Relaxed point defects in Na2PSe2S (C2/m)

Each is one defect in a periodic cell, named by the atoms that it adds and removes. Nearby atoms may have rearranged, and its site needn't be the most stable one. Unless it was free, the lattice is the bulk crystal's, which may come from another functional.

One interstitial P atom (Na16P9S8Se16, charge -2, atomic moments summing to 0.6 μB), loosely relaxed in r2SCAN+rVV10:
49
Lattice="-5.7201 -5.8673 7.4272 -5.7201 5.8673 7.4272 -7.8749 -5.8673 -7.2117" pbc="T T T"
Se -11.045 -1.882 -1.59
S -11.635 -5.705 -1.543
Se -7.897 -4.222 -1.539
Na -6.738 -1.912 -0.052
Na -13.585 -9.892 0.278
Na -10.385 -7.829 0.266
Na -10.252 -4.035 0.349
P -3.324 0.145 1.184
P -10.089 -0.057 1.266
P -6.787 -5.805 1.373
P -13.448 -5.558 1.38
Se -2.245 -1.715 1.599
Se -12.815 -3.46 1.71
Se -5.616 -3.938 1.773
Se -8.947 -1.826 1.844
S -12.029 -0.177 1.806
S -5.283 0.066 1.755
S -9.794 -6.05 2.301
Se -12.402 -8.432 2.448
P -11.537 -6.566 3.367
Na -8.084 -4.002 3.599
Na -4.562 -1.868 3.7
Na -4.588 2.051 3.709
Na -11.373 -2.163 3.839
Na -14.703 -7.665 3.851
Na -14.784 -3.739 3.88
Na -11.19 1.456 3.961
Se -10.511 -7.712 5.181
Se -6.895 1.823 5.479
S -7.167 -5.67 5.632
S -13.899 -5.751 5.8
Se -10.099 -3.853 5.836
Se -6.641 -1.771 5.822
Se -17.014 -4.126 5.857
S -10.541 -0.214 5.899
Se -13.599 -1.894 6.008
P -5.694 0.16 6.335
P -15.818 -5.871 6.428
P -9.092 -5.729 6.362
P -12.478 -0.082 6.567
Na -5.769 4.141 6.953
Na -9.072 1.833 7.427
Na -12.389 -3.918 7.625
Na -8.944 -1.829 7.66
S -7.568 0.154 9.169
Se -14.738 -4.141 9.3
Se -7.943 -3.997 9.406
Se -11.317 -1.733 9.381
Na -13.704 -1.837 11.087

One interstitial Se atom (Na16P8S8Se17, charge +2), relaxed in r2SCAN+rVV10:
49
Lattice="-5.7201 -5.8673 7.4272 -5.7201 5.8673 7.4272 -7.8749 -5.8673 -7.2117" pbc="T T T"
Na -5.624 -4.076 -3.588
Se -4.578 -1.748 -1.818
Se -7.779 -4.046 -1.655
S -11.611 -5.876 -1.498
Se -11.321 -1.817 -1.546
Na -10.096 -7.761 0.13
Na -10.104 -3.975 0.098
Na -13.565 -9.948 0.212
Na -6.88 -1.895 0.157
Na -13.57 -1.797 0.228
P -3.449 -0.002 1.147
P -6.732 -5.869 1.219
P -10.252 -0.005 1.302
P -13.62 -5.867 1.377
Se -2.392 -1.837 1.651
S -5.371 0.004 1.745
S -8.663 -5.859 1.834
Se -5.663 -4.055 1.797
Se -9.206 -1.826 1.91
S -12.2 0.002 1.899
Se -12.412 -7.617 2.078
Se -12.402 -4.122 2.069
Na -7.876 -3.848 3.703
Na -4.554 -1.987 3.732
Na -4.557 1.978 3.727
Se -11.351 -5.87 3.84
Na -11.362 -1.793 3.841
Na -14.823 -7.894 3.979
Na -14.798 -3.86 3.986
Se -10.288 -4.119 5.602
S -7.187 -5.874 5.665
Se -13.519 -1.803 5.768
Se -6.72 -1.832 5.813
S -10.502 -0.008 5.78
Se -6.716 1.83 5.812
S -14.036 -5.882 5.851
Se -17.018 -4.044 5.888
P -9.082 -5.868 6.302
P -5.656 -0.003 6.318
P -12.448 0.002 6.379
P -15.969 -5.872 6.461
Na -9.127 -1.801 7.461
Na -9.13 1.787 7.451
Na -12.606 -3.972 7.554
Se -8.102 -4.041 9.079
Se -11.395 -1.825 9.218
S -7.638 0.004 9.231
Se -14.905 -4.065 9.341
Na -13.61 -2.015 11.128

One interstitial Se atom (Na16P8S8Se17, charge +4), loosely relaxed in r2SCAN+rVV10:
49
Lattice="-5.7201 -5.8673 7.4272 -5.7201 5.8673 7.4272 -7.8749 -5.8673 -7.2117" pbc="T T T"
Na -5.65 -3.907 -3.357
Na -9.332 -5.929 -3.321
Se -4.431 -1.934 -1.552
Se -11.46 -1.507 -1.574
Se -7.992 -4.125 -1.527
S -11.586 -5.963 -1.357
Na -6.817 -1.87 0.08
Se -10.315 -7.921 0.3
Na -10.238 -3.838 0.335
P -3.527 -0.066 1.275
P -13.538 -5.878 1.368
P -6.941 -5.944 1.372
P -10.309 0.06 1.407
Se -12.346 -7.73 1.938
S -8.931 -6.029 1.891
Se -6.047 -4.05 1.93
Se -2.399 -1.864 1.884
S -5.45 -0.129 1.889
Se -12.595 -4.04 2.005
S -12.208 -0.007 2.033
Se -8.971 -1.454 2.12
Na -4.714 -2.106 3.73
Na -4.784 1.901 3.751
Na -14.844 -4.033 3.883
Na -8.128 -3.989 3.944
Na -11.277 -2.089 3.9
Na -14.861 -7.849 4.135
Se -6.818 1.661 5.749
Se -10.302 -4.151 5.842
Se -6.731 -1.95 5.806
S -7.238 -5.865 5.872
S -10.748 -0.134 5.881
S -14.025 -5.77 5.971
Se -13.759 -1.935 6.022
Se -17.043 -3.853 6.163
P -5.725 -0.115 6.336
P -9.183 -5.928 6.43
P -15.924 -5.801 6.593
P -12.638 -0.055 6.555
Na -9.166 -1.967 7.494
Na -5.858 3.934 7.464
Na -5.916 -4.074 7.632
Na -12.456 -4.052 7.716
Na -9.214 1.745 7.661
Se -14.991 -3.805 9.278
S -7.541 -0.259 9.262
Se -8.243 -4.074 9.363
Se -11.487 -1.794 9.372
Na -13.637 -1.942 11.412

One interstitial Se atom (Na16P8S8Se17, charge -2), loosely relaxed in r2SCAN+rVV10:
49
Lattice="-5.7201 -5.8673 7.4272 -5.7201 5.8673 7.4272 -7.8749 -5.8673 -7.2117" pbc="T T T"
Na -5.404 -3.991 -3.503
Se -11.035 -1.922 -1.995
S -11.616 -5.814 -1.609
Se -7.837 -4.126 -1.65
Se -4.412 -1.796 -1.62
Na -10.206 -7.649 -0.081
Na -10.196 -3.884 0.027
Na -7.017 -1.734 -0.001
Na -13.325 -1.76 0.096
Na -13.382 -9.94 0.362
P -10.889 -0.256 1.127
P -3.351 -0.048 1.217
P -6.795 -5.754 1.29
P -13.468 -5.885 1.384
Se -2.201 -1.824 1.721
S -8.753 -5.836 1.811
Se -5.9 -3.818 1.792
S -5.283 -0.144 1.834
Se -12.291 -7.652 1.928
Se -12.441 -4.024 1.893
Se -9.412 -1.801 1.886
S -12.516 -0.038 2.472
Se -8.218 1.365 3.336
Na -8.135 -3.727 3.749
Na -4.783 1.95 3.687
Na -14.499 -7.966 3.767
Na -14.669 -3.863 3.846
Na -4.404 -2.128 3.794
Na -11.323 -1.967 3.979
S -13.651 -5.872 5.382
S -7.163 -5.745 5.737
Se -16.837 -4.157 5.71
Se -6.638 -1.889 5.776
Se -10.224 -4.046 5.882
S -10.496 0.011 5.923
Se -6.752 1.79 5.874
Se -13.433 -1.9 5.97
P -15.56 -6.023 6.257
P -5.63 -0.027 6.336
P -9.091 -5.845 6.381
P -12.448 -0.004 6.462
Na -9.037 -1.888 7.496
Na -9.131 1.883 7.607
Na -12.551 -4.011 7.847
Se -15.339 -4.128 8.857
S -7.539 -0.082 9.167
Se -8.134 -4.052 9.267
Se -11.289 -1.542 9.407
Na -13.681 -1.763 11.209

One interstitial Se atom (Na16P8S8Se17, charge +1, atomic moments summing to 0.6 μB), loosely relaxed in r2SCAN+rVV10:
49
Lattice="-5.7201 -5.8673 7.4272 -5.7201 5.8673 7.4272 -7.8749 -5.8673 -7.2117" pbc="T T T"
Na -5.464 -3.983 -3.564
Se -4.635 -1.608 -1.703
Se -7.641 -3.942 -1.64
Se -11.412 -1.724 -1.551
S -11.662 -5.988 -1.527
Na -10.115 -4.005 -0.066
Na -10.169 -7.772 0.333
Na -6.862 -1.871 0.319
Na -13.567 -1.798 0.405
P -6.743 -5.888 1.204
P -3.385 -0.016 1.213
P -13.667 -5.957 1.298
P -10.238 -0.012 1.316
Se -2.486 -1.951 1.688
S -8.674 -5.791 1.823
Se -5.565 -4.148 1.801
S -5.321 0.114 1.782
Se -12.749 -7.859 1.879
Se -9.34 -1.93 1.891
S -12.174 0.146 1.914
Se -12.347 -4.262 1.953
Na -7.828 -3.92 3.726
Na -4.647 -1.998 3.724
Na -4.46 1.99 3.745
Se -11.348 -5.871 3.839
Na -11.521 -1.895 3.813
Na -14.685 -3.904 3.949
Na -14.869 -7.819 3.956
Se -6.948 -1.683 5.648
S -7.141 -5.991 5.719
Se -9.951 -3.88 5.802
Se -13.704 -1.691 5.767
S -10.527 -0.153 5.764
Se -6.617 1.949 5.776
S -14.023 -5.947 5.859
Se -16.884 -3.96 5.893
P -5.724 0.011 6.249
P -9.031 -5.781 6.38
P -12.463 0.008 6.363
P -15.955 -5.852 6.475
Na -5.752 -4.018 7.184
Na -9.13 1.8 7.271
Na -12.535 -3.964 7.353
Na -9.079 -1.854 7.709
Se -7.879 -4.191 9.245
Se -11.537 -1.913 9.219
S -7.682 0.121 9.17
Se -14.718 -4.18 9.343
Na -13.738 -1.966 11.163

One interstitial Se atom (Na16P8S8Se17, charge +3, atomic moments summing to 0.7 μB), loosely relaxed in r2SCAN+rVV10:
49
Lattice="-5.7201 -5.8673 7.4272 -5.7201 5.8673 7.4272 -7.8749 -5.8673 -7.2117" pbc="T T T"
Na -5.668 -3.824 -3.4
Na -9.254 -5.924 -3.317
Se -4.376 -1.912 -1.56
Se -7.953 -4.11 -1.542
Se -11.418 -1.65 -1.534
S -11.645 -6.05 -1.322
Na -6.795 -1.897 0.049
Se -10.373 -8.172 0.217
Na -10.241 -4.009 0.34
Na -13.786 -9.863 0.529
P -6.912 -5.961 1.313
P -3.55 -0.041 1.283
P -10.295 -0.003 1.402
P -13.661 -5.858 1.475
S -8.883 -6.101 1.83
Se -6.02 -4.066 1.925
Se -2.433 -1.832 1.914
S -5.486 -0.108 1.854
Se -12.635 -4.014 2.011
S -12.191 -0.031 2.042
Se -8.974 -1.556 2.064
Se -12.595 -7.646 2.186
Na -4.785 -2.048 3.761
Na -4.789 1.852 3.791
Na -8.15 -4.062 3.876
Na -14.817 -3.937 3.934
Na -11.2 -2.019 3.946
Na -14.886 -7.787 4.031
Se -10.285 -4.142 5.841
Se -13.464 -1.893 5.794
Se -6.835 1.645 5.757
S -14.042 -5.782 5.946
S -7.201 -5.824 5.909
Se -6.781 -1.969 5.863
S -10.588 0.052 5.886
Se -17.127 -3.979 6.145
P -9.154 -5.9 6.441
P -5.766 -0.135 6.418
P -12.515 -0.027 6.477
P -15.931 -5.888 6.585
Na -9.177 -1.898 7.513
Na -5.883 3.919 7.471
Na -12.473 -3.999 7.662
Na -9.2 1.817 7.681
Se -14.981 -3.874 9.243
Se -11.451 -1.809 9.349
S -7.723 -0.05 9.277
Se -8.27 -4.066 9.397
Na -13.591 -1.912 11.39

One interstitial Se atom (Na16P8S8Se17, charge -1, atomic moments summing to 0.6 μB), loosely relaxed in r2SCAN+rVV10:
49
Lattice="-5.7201 -5.8673 7.4272 -5.7201 5.8673 7.4272 -7.8749 -5.8673 -7.2117" pbc="T T T"
Na -5.404 -3.98 -3.527
Se -11.121 -1.925 -1.878
Se -7.838 -4.143 -1.692
S -11.613 -5.807 -1.602
Se -4.397 -1.803 -1.631
Na -10.201 -7.645 -0.069
Na -6.912 -1.784 -0.036
Na -10.168 -3.938 0.075
Na -13.421 -1.794 0.131
Na -13.5 -9.893 0.372
P -10.615 -0.204 1.115
P -3.365 -0.032 1.216
P -6.79 -5.772 1.263
P -13.477 -5.894 1.402
Se -2.216 -1.805 1.745
S -8.746 -5.867 1.799
Se -5.9 -3.842 1.786
Se -9.257 -1.79 1.834
S -5.302 -0.133 1.813
Se -12.465 -4.027 1.916
Se -12.312 -7.658 1.959
S -12.397 -0.084 2.221
Se -8.144 1.388 3.454
Na -4.832 1.93 3.667
Na -14.551 -7.949 3.816
Na -8.095 -3.8 3.774
Na -4.442 -2.063 3.752
Na -14.697 -3.844 3.859
Na -11.283 -1.977 3.922
S -13.81 -5.855 5.544
Se -16.958 -4.156 5.736
S -7.161 -5.738 5.758
Se -6.641 -1.879 5.761
Se -10.239 -4.056 5.854
Se -13.426 -1.912 5.925
S -10.505 0.007 5.869
Se -6.763 1.775 5.898
P -15.76 -5.979 6.24
P -9.096 -5.842 6.379
P -12.449 -0.018 6.429
P -5.622 -0.04 6.352
Na -9.043 -1.886 7.465
Na -9.144 1.872 7.61
Na -12.487 -3.976 7.832
Se -15.214 -4.088 8.906
S -7.545 -0.088 9.193
Se -8.148 -4.034 9.274
Se -11.276 -1.557 9.374
Na -13.635 -1.74 11.231

One interstitial S atom (Na16P8S9Se16, charge +2), relaxed in r2SCAN+rVV10:
49
Lattice="-5.7201 -5.8673 7.4272 -5.7201 5.8673 7.4272 -7.8749 -5.8673 -7.2117" pbc="T T T"
Na -5.662 -3.9 -3.585
Se -11.441 -1.736 -1.803
Se -4.509 -1.842 -1.64
S -11.624 -5.852 -1.53
Se -7.813 -4.044 -1.469
Na -10.24 -7.65 0.115
Na -10.252 -4.071 0.147
Na -6.793 -1.783 0.091
P -10.303 0.001 1.216
P -3.476 0.003 1.192
P -13.566 -5.874 1.346
P -6.815 -5.879 1.32
Se -9.224 -1.82 1.729
Se -2.393 -1.788 1.818
S -12.217 -0.012 1.837
S -5.427 -0.021 1.779
Se -12.482 -7.684 1.912
S -8.719 -5.879 1.928
Se -12.517 -4.043 1.912
Se -5.587 -4.168 2.085
Na -4.57 -1.776 3.736
Na -4.637 1.775 3.731
Na -14.706 -7.903 3.816
Na -14.732 -3.849 3.812
Na -11.365 -1.96 3.838
Na -8.052 -3.851 3.882
Se -17.206 -4.172 5.625
S -7.255 -5.858 5.744
Se -6.729 -1.83 5.672
Se -6.78 1.789 5.68
S -14.046 -5.856 5.76
Se -10.273 -4.066 5.775
Se -13.507 -1.831 5.948
S -10.538 0.017 5.852
P -5.694 -0.007 6.288
P -15.954 -5.876 6.362
P -9.187 -5.873 6.35
P -12.454 0.003 6.467
Na -9.052 -1.898 7.422
Na -5.827 3.965 7.435
Na -5.847 -3.972 7.483
Na -9.051 1.899 7.492
Na -12.522 -4.078 7.56
Se -14.972 -4.029 9.154
Se -8.177 -4.034 9.24
S -7.621 -0.02 9.171
Se -11.296 -1.723 9.465
S -10.3 -0.007 11.16
Na -13.735 -2.022 11.31

One interstitial S atom (Na16P8S9Se16, charge -2), loosely relaxed in r2SCAN+rVV10:
49
Lattice="-5.7201 -5.8673 7.4272 -5.7201 5.8673 7.4272 -7.8749 -5.8673 -7.2117" pbc="T T T"
Na -5.722 -3.855 -3.614
Se -7.888 -3.927 -1.821
S -11.555 -5.804 -1.568
Se -4.661 -1.733 -1.573
Se -11.114 -1.981 -1.341
Na -10.028 -7.694 0.061
Na -6.936 -1.968 0.109
Na -13.624 -9.867 0.268
Na -9.869 -4.131 0.275
P -13.515 -5.857 1.312
P -10.19 0.025 1.332
P -3.557 0.045 1.3
Se -2.394 -1.768 1.737
Se -5.743 -4.036 1.812
Se -12.424 -7.655 1.879
Se -12.447 -4.047 1.891
S -12.147 0.009 1.864
Se -9.105 -1.752 2.014
S -5.457 -0.011 1.969
S -8.477 -6.095 2.173
Na -4.83 2.437 3.401
Na -4.496 -2.099 3.692
Na -14.77 -7.906 3.868
Na -14.692 -3.883 3.9
Na -8.032 -3.915 3.869
Na -11.406 -1.866 3.861
Se -13.737 -1.637 5.408
S -10.561 0.123 5.542
Se -6.598 -1.849 5.655
Se -6.744 1.781 5.71
S -13.974 -5.939 5.814
Se -10.368 -3.976 5.804
S -7.413 -5.766 5.908
Se -16.959 -4.129 5.903
P -5.594 0.01 6.25
P -12.517 0.076 6.397
P -15.888 -5.939 6.485
P -9.341 -5.774 6.484
Na -12.898 -3.875 7.206
Na -8.967 -1.712 7.189
Na -9.231 1.858 7.406
Na -5.751 4.024 7.384
Se -11.402 -1.924 8.395
S -7.582 0.002 9.12
Se -8.15 -4.013 9.223
Se -14.884 -3.991 9.327
P -12.106 -0.273 9.638
S -11.192 -0.779 11.352
Na -13.8 -2.048 11.574

One interstitial S atom (Na16P8S9Se16, charge -4), loosely relaxed in r2SCAN+rVV10:
49
Lattice="-5.7201 -5.8673 7.4272 -5.7201 5.8673 7.4272 -7.8749 -5.8673 -7.2117" pbc="T T T"
Na -5.369 -3.48 -3.431
Se -11.547 -1.909 -2.123
Se -7.727 -3.959 -1.682
S -11.633 -5.936 -1.503
Se -4.78 -2.011 -1.004
Na -10.243 -3.89 -0.025
Na -7.086 -1.816 0.449
Na -10.004 -7.887 0.489
P -3.432 0.004 0.99
P -6.827 -5.757 1.064
P -13.615 -5.923 1.313
P -10.063 0.312 1.327
Se -2.211 -1.742 1.748
Se -12.671 -7.825 1.818
Se -12.544 -4.099 1.882
Se -5.709 -4.01 1.879
Se -9.436 -1.827 1.939
S -5.313 -0.015 1.879
S -12.051 0.415 1.991
S -9.091 -5.818 2.256
Se -8.771 1.858 2.472
Na -4.569 1.876 3.58
Na -8.08 -3.736 3.734
Na -4.391 -2.049 3.689
Na -11.568 -1.81 3.75
Na -14.831 -8.001 3.852
S -10.269 -6.524 3.886
Na -14.674 -4.059 4.002
S -7.398 -5.897 5.632
Se -6.751 -1.84 5.614
S -10.425 0.009 5.56
Se -6.812 1.747 5.677
Se -13.601 -1.692 5.791
S -14.131 -6.117 5.86
P -9.461 -5.985 5.892
Se -16.875 -3.997 5.855
Se -10.345 -3.923 5.868
P -5.705 -0.026 6.253
P -12.324 0.082 6.288
P -16.142 -6.087 6.488
Na -5.75 -4.089 7.254
Na -5.639 4.058 7.306
Na -9.053 -1.889 7.42
Na -12.644 -4.028 7.629
Na -9.026 1.835 7.632
Se -8.034 -4.059 9.109
Se -11.364 -1.689 9.064
S -7.672 -0.049 9.151
Na -13.334 -1.811 11.092

One interstitial S atom (Na16P8S9Se16, charge +1, atomic moments summing to 0.6 μB), loosely relaxed in r2SCAN+rVV10:
49
Lattice="-5.7201 -5.8673 7.4272 -5.7201 5.8673 7.4272 -7.8749 -5.8673 -7.2117" pbc="T T T"
Na -5.594 -3.847 -3.562
Se -7.857 -3.946 -1.687
Se -4.624 -1.682 -1.699
S -11.625 -5.986 -1.473
Se -11.393 -1.711 -1.426
P -6.872 -5.782 -1.076
Na -10.248 -3.995 0.04
Na -6.826 -1.854 0.221
Na -10.239 -7.748 0.35
Na -13.684 -1.83 0.425
P -6.984 -5.645 1.177
P -3.403 -0.028 1.191
P -10.197 0.03 1.349
P -13.582 -5.82 1.359
Se -5.688 -4.086 1.845
Se -2.53 -1.948 1.752
S -5.342 0.11 1.796
S -8.866 -5.68 1.871
Se -9.246 -1.865 1.861
S -12.128 0.129 1.938
Se -12.668 -7.713 1.957
Se -12.431 -4.082 1.979
Na -14.942 -7.78 3.816
Na -4.688 -1.923 3.753
Na -4.317 1.757 3.797
Na -14.705 -3.825 3.898
Na -7.936 -3.815 3.857
Na -11.43 -1.944 3.865
S -7.212 -5.934 5.713
Se -6.899 -1.673 5.692
Se -6.592 1.941 5.683
S -14.015 -5.948 5.815
Se -10.086 -3.924 5.837
S -10.639 -0.03 5.842
Se -16.888 -3.946 5.886
Se -13.685 -1.74 5.885
P -9.137 -5.832 6.347
P -5.696 0.045 6.299
P -15.911 -5.782 6.501
Na -12.528 -4.149 7.338
Na -5.729 -3.951 7.28
Na -9.094 1.902 7.262
Na -9.014 -1.901 7.688
S -7.648 0.171 9.133
Se -7.865 -4.234 9.233
Se -11.797 -1.867 9.17
Se -14.728 -4.115 9.391
S -10.184 -1.389 10.533
Na -13.903 -1.952 11.288

One interstitial S atom (Na16P8S9Se16, charge -1, atomic moments summing to 0.6 μB), relaxed in r2SCAN+rVV10:
49
Lattice="-5.7201 -5.8673 7.4272 -5.7201 5.8673 7.4272 -7.8749 -5.8673 -7.2117" pbc="T T T"
Na -5.799 -3.84 -3.639
Se -7.893 -4.099 -1.669
S -11.593 -5.665 -1.553
Se -4.587 -1.755 -1.576
Se -11.05 -2.023 -1.352
Na -10.097 -7.717 -0.048
Na -6.889 -1.973 0.093
Na -13.614 -9.854 0.359
Na -9.94 -4.089 0.422
P -13.555 -5.856 1.327
P -10.205 0.04 1.321
P -3.537 0.097 1.266
Se -2.315 -1.657 1.747
S -12.16 -0.047 1.849
Se -12.357 -7.584 1.9
Se -12.599 -3.976 1.874
S -5.449 0.003 1.924
Se -5.748 -3.924 1.972
Se -9.029 -1.673 2.01
S -8.496 -5.999 2.218
Na -4.773 2.227 3.625
Na -11.382 -1.992 3.739
Na -4.371 -1.945 3.744
Na -14.705 -7.951 3.921
Na -14.788 -3.989 3.877
Na -8.072 -3.775 3.916
Se -13.659 -1.795 5.416
S -10.53 0.078 5.402
Se -6.494 -1.904 5.664
Se -6.906 1.694 5.718
S -13.958 -5.91 5.832
Se -10.412 -3.99 5.781
S -7.386 -5.693 5.885
Se -17.037 -4.203 5.85
P -12.417 -0.118 6.241
P -5.635 0.018 6.268
P -9.311 -5.755 6.446
P -15.881 -5.943 6.476
Na -8.905 -1.77 7.122
Na -5.772 4.028 7.233
Na -12.755 -4.027 7.454
Na -9.25 1.844 7.515
Se -11.471 -1.58 8.175
S -7.617 -0.104 9.136
Se -8.253 -3.884 9.189
Se -14.975 -3.924 9.302
P -12.149 -0.139 9.685
S -11.183 -0.943 11.247
Na -13.781 -2.048 11.539

Na in place of one P atom (Na17P7S8Se16, charge -2), relaxed in r2SCAN+rVV10:
48
Lattice="-5.7201 -5.8673 7.4272 -5.7201 5.8673 7.4272 -7.8749 -5.8673 -7.2117" pbc="T T T"
Na -8.707 -5.849 -3.415
Se -7.857 -3.802 -1.864
Se -4.464 -1.785 -1.656
S -11.724 -5.893 -1.607
Na -10.003 -3.898 -0.103
Na -6.81 -2.067 0.026
Na -13.5 -9.799 0.2
Na -9.876 -7.549 0.315
P -6.867 -5.8 1.078
P -3.359 -0.024 1.232
P -13.544 -5.876 1.301
P -10.18 0.033 1.322
Se -12.464 -4.023 1.711
Se -9.099 -1.803 1.788
S -12.144 -0.046 1.839
S -5.294 -0.047 1.803
Se -12.457 -7.632 1.935
Se -5.676 -4.024 1.946
Se -2.265 -1.835 1.861
S -8.798 -5.637 1.969
Na -11.144 -2.495 3.61
Na -4.652 -2.101 3.747
Na -4.648 2.035 3.7
Na -7.786 -3.929 3.843
Na -14.578 -7.684 4.033
Na -14.408 -3.868 4.001
Na -11.26 1.384 4.242
Se -17.051 -7.312 5.711
Se -13.08 -1.864 5.711
S -10.997 -0.937 5.703
Se -6.86 1.791 5.671
S -7.082 -5.927 5.83
Se -6.929 -1.813 5.791
Se -9.966 -3.989 5.899
S -13.881 -5.758 5.989
Se -16.692 -3.718 5.976
P -5.781 -0.02 6.253
P -9.033 -5.897 6.396
P -15.834 -5.686 6.479
Na -5.686 3.959 7.351
Na -9.178 1.882 7.571
Na -12.409 -3.882 7.666
Na -9.295 -1.836 7.786
S -7.573 0.073 9.222
Se -7.995 -4.103 9.321
Se -14.86 -4.068 9.493
Se -11.59 -1.786 9.555
Na -13.84 -1.749 11.184

Na in place of one P atom (Na17P7S8Se16, charge -4), relaxed in r2SCAN+rVV10:
48
Lattice="-5.7201 -5.8673 7.4272 -5.7201 5.8673 7.4272 -7.8749 -5.8673 -7.2117" pbc="T T T"
Na -5.579 -4.024 -3.427
Se -7.994 -3.664 -2.004
Se -4.475 -1.824 -1.673
S -11.577 -5.867 -1.63
Se -11.435 -1.769 -1.528
Na -9.968 -7.729 -0.056
Na -9.97 -4.003 -0.052
Na -6.878 -2.076 0.005
Na -13.605 -9.85 0.317
Na -13.601 -1.883 0.322
P -3.454 0.003 1.158
P -13.47 -5.868 1.284
P -6.873 -5.869 1.289
P -10.257 0.002 1.304
Se -9.18 -1.822 1.842
Se -2.376 -1.802 1.753
S -5.387 0.001 1.761
Se -12.412 -7.662 1.877
Se -12.411 -4.076 1.88
S -12.178 0.002 1.946
S -8.821 -5.868 2.07
Se -5.777 -4.018 2.063
Na -4.515 -2.007 3.716
Na -4.508 2.01 3.716
Na -8.011 -3.852 3.827
Na -14.805 -7.7 3.865
Na -14.792 -4.024 3.872
Na -11.281 -1.837 4.006
Se -13.689 -2.205 5.434
S -9.958 0.009 5.519
Se -6.65 -1.849 5.699
Se -6.646 1.857 5.701
S -7.171 -5.868 5.782
Se -10.207 -4.057 5.752
S -14.089 -5.871 5.902
Se -17.153 -4.102 5.895
Na -12.478 0.005 6.078
P -5.628 0.002 6.23
P -9.13 -5.87 6.324
P -16.006 -5.87 6.465
Na -12.603 -3.808 7.443
Na -9.276 -1.762 7.395
Na -9.268 1.766 7.402
S -7.561 0.004 9.067
Se -8.101 -4.054 9.171
Se -14.904 -4.04 9.272
Se -11.494 -1.85 9.49
Na -13.728 -2.019 11.254

Na in place of one P atom (Na17P7S8Se16, charge -1, atomic moments summing to 0.6 μB), loosely relaxed in r2SCAN+rVV10:
48
Lattice="-5.7201 -5.8673 7.4272 -5.7201 5.8673 7.4272 -7.8749 -5.8673 -7.2117" pbc="T T T"
Na -8.679 -5.829 -3.39
Se -11.271 -1.572 -1.699
S -11.716 -5.872 -1.599
Se -4.418 -1.813 -1.604
Se -7.699 -4.015 -1.451
Na -10.159 -3.866 -0.045
Na -6.738 -1.885 0.145
Na -13.486 -9.793 0.18
Na -9.888 -7.584 0.247
P -6.957 -5.603 1.016
P -13.561 -5.915 1.316
P -10.178 0.029 1.318
P -3.339 0.009 1.253
Se -12.531 -4.04 1.742
Se -9.11 -1.803 1.802
S -12.142 -0.025 1.841
S -5.278 0.031 1.821
Se -12.43 -7.661 1.943
S -8.85 -5.56 1.884
Se -5.687 -3.976 1.904
Se -2.258 -1.791 1.912
Na -11.176 -2.519 3.584
Na -4.709 2.133 3.662
Na -4.647 -2.039 3.755
Na -7.812 -3.899 3.854
Na -14.447 -3.936 3.981
Na -14.45 -7.867 4.141
Na -11.15 1.36 4.267
Se -13.131 -1.899 5.664
S -11.04 -0.976 5.675
Se -6.865 1.788 5.678
S -7.079 -5.918 5.813
Se -6.899 -1.817 5.761
Se -9.982 -4.007 5.884
Se -16.718 -3.808 5.918
S -13.879 -5.831 5.964
P -5.774 -0.021 6.255
P -9.023 -5.891 6.405
P -15.835 -5.743 6.466
Na -5.695 3.967 7.353
Na -12.442 -3.903 7.578
Na -9.085 1.895 7.633
Na -9.273 -1.835 7.709
S -7.584 -0.023 9.243
Se -7.987 -4.044 9.324
Se -11.697 -1.654 9.318
Se -14.84 -4.064 9.443
Na -13.863 -1.705 11.128

Na in place of one P atom (Na17P7S8Se16, charge -3, atomic moments summing to 0.6 μB), loosely relaxed in r2SCAN+rVV10:
48
Lattice="-5.7201 -5.8673 7.4272 -5.7201 5.8673 7.4272 -7.8749 -5.8673 -7.2117" pbc="T T T"
Na -5.574 -3.992 -3.493
Se -7.991 -3.732 -2.01
Se -4.475 -1.826 -1.675
S -11.589 -5.872 -1.614
Se -11.409 -1.77 -1.536
Na -10.003 -7.718 0.001
Na -10.001 -4.006 0
Na -6.875 -2.047 0.032
Na -13.613 -9.85 0.287
Na -13.613 -1.875 0.298
P -3.454 0.002 1.167
P -13.488 -5.867 1.291
P -6.854 -5.872 1.315
P -10.25 0.003 1.294
Se -2.375 -1.801 1.755
S -5.387 -0.002 1.764
Se -12.432 -7.667 1.876
Se -12.435 -4.067 1.879
Se -9.169 -1.815 1.85
S -12.173 0.002 1.934
S -8.81 -5.871 2.063
Se -5.765 -4.014 2.051
Na -4.529 -2.007 3.717
Na -4.523 2.002 3.719
Na -14.807 -7.714 3.85
Na -14.811 -4.006 3.838
Na -7.998 -3.87 3.819
Na -11.293 -1.877 3.948
Se -13.72 -2.163 5.441
S -9.963 0.009 5.499
Se -10.208 -4.063 5.744
Se -6.69 -1.826 5.692
Se -6.677 1.848 5.702
S -7.186 -5.872 5.773
S -14.068 -5.858 5.88
Se -17.114 -4.087 5.888
Na -12.436 -0.013 6.134
P -5.642 0.007 6.24
P -9.135 -5.871 6.331
P -15.99 -5.866 6.453
Na -9.249 -1.788 7.42
Na -9.237 1.791 7.428
Na -12.569 -3.821 7.477
S -7.578 -0.001 9.07
Se -8.1 -4.053 9.174
Se -14.888 -4.044 9.27
Se -11.471 -1.847 9.492
Na -13.717 -2.01 11.248
